Relaxed crystal structures

Ba3In2N4 (Pnna), relaxed in r2SCAN:
{"group": "Pnna", "cell": {"a": 6.452, "b": 11.225, "c": 10.218}, "sites": [["Ba", "4c", 0.25, 0, 0.0964], ["Ba", "8e", 0.1118, 0.1572, 0.4149], ["In", "4c", 0.25, 0, 0.7677], ["In", "4d", 0.6497, 0.25, 0.25], ["N", "8e", -0.0031, 0.0924, 0.664], ["N", "8e", 0.1269, 0.6493, 0.6188]]}

Ba3Al2As4 (Pnma), relaxed in r2SCAN:
{"group": "Pnma", "cell": {"a": 7.49, "b": 11.875, "c": 11.931}, "sites": [["Ba", "4c", 0.9064, 0.25, 0.2626], ["Ba", "8d", 0.079, 0.5776, 0.3614], ["Al", "8d", 0.9414, 0.1253, 0.9633], ["As", "8d", 0.1578, 0.0581, 0.1132], ["As", "4c", 0.6883, 0.25, 0.0283], ["As", "4c", 0.0925, 0.25, 0.8277]]}

Ca3In2N4 (C2/c), relaxed in r2SCAN:
{"group": "C2/c", "cell": {"a": 10.938, "b": 8.685, "c": 5.94, "beta": 89.61}, "sites": [["Ca", "8f", 0.111, 0.1323, 0.5495], ["Ca", "4e", 0, 0.3885, 0.25], ["In", "8f", 0.2995, 0.1203, 0.1152], ["N", "8f", 0.1083, 0.1638, 0.0098], ["N", "8f", 0.3504, 0.0946, 0.4607]]}

Ca3In2N4 (Pnnm), relaxed in r2SCAN:
{"group": "Pnnm", "cell": {"a": 5.741, "b": 13.837, "c": 3.489}, "sites": [["Ca", "4g", 0.2237, 0.3061, 0], ["Ca", "2c", 0, 0.5, 0], ["In", "4g", 0.1268, 0.0911, 0], ["N", "4g", 0.7525, 0.0632, 0], ["N", "4g", 0.7467, 0.3255, 0]]}

Ca3In2P4 (Pnnm), relaxed in r2SCAN:
{"group": "Pnnm", "cell": {"a": 6.526, "b": 15.797, "c": 4.189}, "sites": [["Ca", "4g", 0.2709, 0.3047, 0], ["Ca", "2c", 0, 0.5, 0], ["In", "4g", 0.1373, 0.0884, 0], ["P", "4g", 0.7473, 0.069, 0], ["P", "4g", 0.7639, 0.3284, 0]]}

Ca3In2N4 (C2/m), relaxed in r2SCAN:
{"group": "C2/m", "cell": {"a": 13.728, "b": 3.476, "c": 5.793, "beta": 90.75}, "sites": [["Ca", "4i", 0.3057, 0, 0.2814], ["Ca", "2d", 0, 0.5, 0.5], ["In", "4i", 0.0925, 0, 0.1276], ["N", "4i", 0.0637, 0, 0.7569], ["N", "4i", 0.327, 0, 0.7323]]}

Ca3Ga2N4 (Pnnm), relaxed in r2SCAN:
{"group": "Pnnm", "cell": {"a": 5.822, "b": 12.891, "c": 3.321}, "sites": [["Ca", "4g", 0.2905, 0.2996, 0], ["Ca", "2c", 0, 0.5, 0], ["Ga", "4g", 0.1198, 0.0831, 0], ["N", "4g", 0.7786, 0.0626, 0], ["N", "4g", 0.7147, 0.3383, 0]]}

Sr3Ga2N4 (C2/c), relaxed in r2SCAN:
{"group": "C2/c", "cell": {"a": 11.24, "b": 8.712, "c": 5.76, "beta": 92.54}, "sites": [["Sr", "8f", 0.121, 0.1363, 0.5571], ["Sr", "4e", 0, 0.3976, 0.25], ["Ga", "8f", 0.2945, 0.1185, 0.0825], ["N", "8f", 0.1245, 0.1829, 0.0195], ["N", "8f", 0.3348, 0.073, 0.4134]]}

Sr3Ga2N4 (Pnnm), relaxed in r2SCAN:
{"group": "Pnnm", "cell": {"a": 6.239, "b": 13.433, "c": 3.447}, "sites": [["Sr", "4g", 0.3056, 0.2964, 0], ["Sr", "2c", 0, 0.5, 0], ["Ga", "4g", 0.1157, 0.079, 0], ["N", "4g", 0.7948, 0.0612, 0], ["N", "4g", 0.7089, 0.3456, 0]]}

Ra3Al2N4 (Pnna), relaxed in PBEsol:
{"group": "Pnna", "cell": {"a": 6.332, "b": 10.292, "c": 10.187}, "sites": [["Ra", "4c", 0.25, 0, 0.0919], ["Ra", "8e", 0.1152, 0.1553, 0.4129], ["Al", "4c", 0.25, 0, 0.7679], ["Al", "4d", 0.673, 0.25, 0.25], ["N", "8e", 0.0393, 0.0989, 0.6721], ["N", "8e", 0.1486, 0.6451, 0.6333]]}

Ra3Ga2N4 (Pnna), relaxed in r2SCAN:
{"group": "Pnna", "cell": {"a": 6.385, "b": 10.633, "c": 10.335}, "sites": [["Ra", "4c", 0.25, 0, 0.0927], ["Ra", "8e", 0.1086, 0.1552, 0.412], ["Ga", "4c", 0.25, 0, 0.7696], ["Ga", "4d", 0.6657, 0.25, 0.25], ["N", "8e", 0.0292, 0.0973, 0.6728], ["N", "8e", 0.1458, 0.6462, 0.6312]]}

Ca3In2N4 (Pnnm), relaxed in HSE06:
{"group": "Pnnm", "cell": {"a": 5.751, "b": 13.821, "c": 3.478}, "sites": [["Ca", "4g", 0.2224, 0.306, 0], ["Ca", "2c", 0, 0.5, 0], ["In", "4g", 0.1256, 0.0908, 0], ["N", "4g", 0.7534, 0.063, 0], ["N", "4g", 0.7447, 0.3262, 0]]}
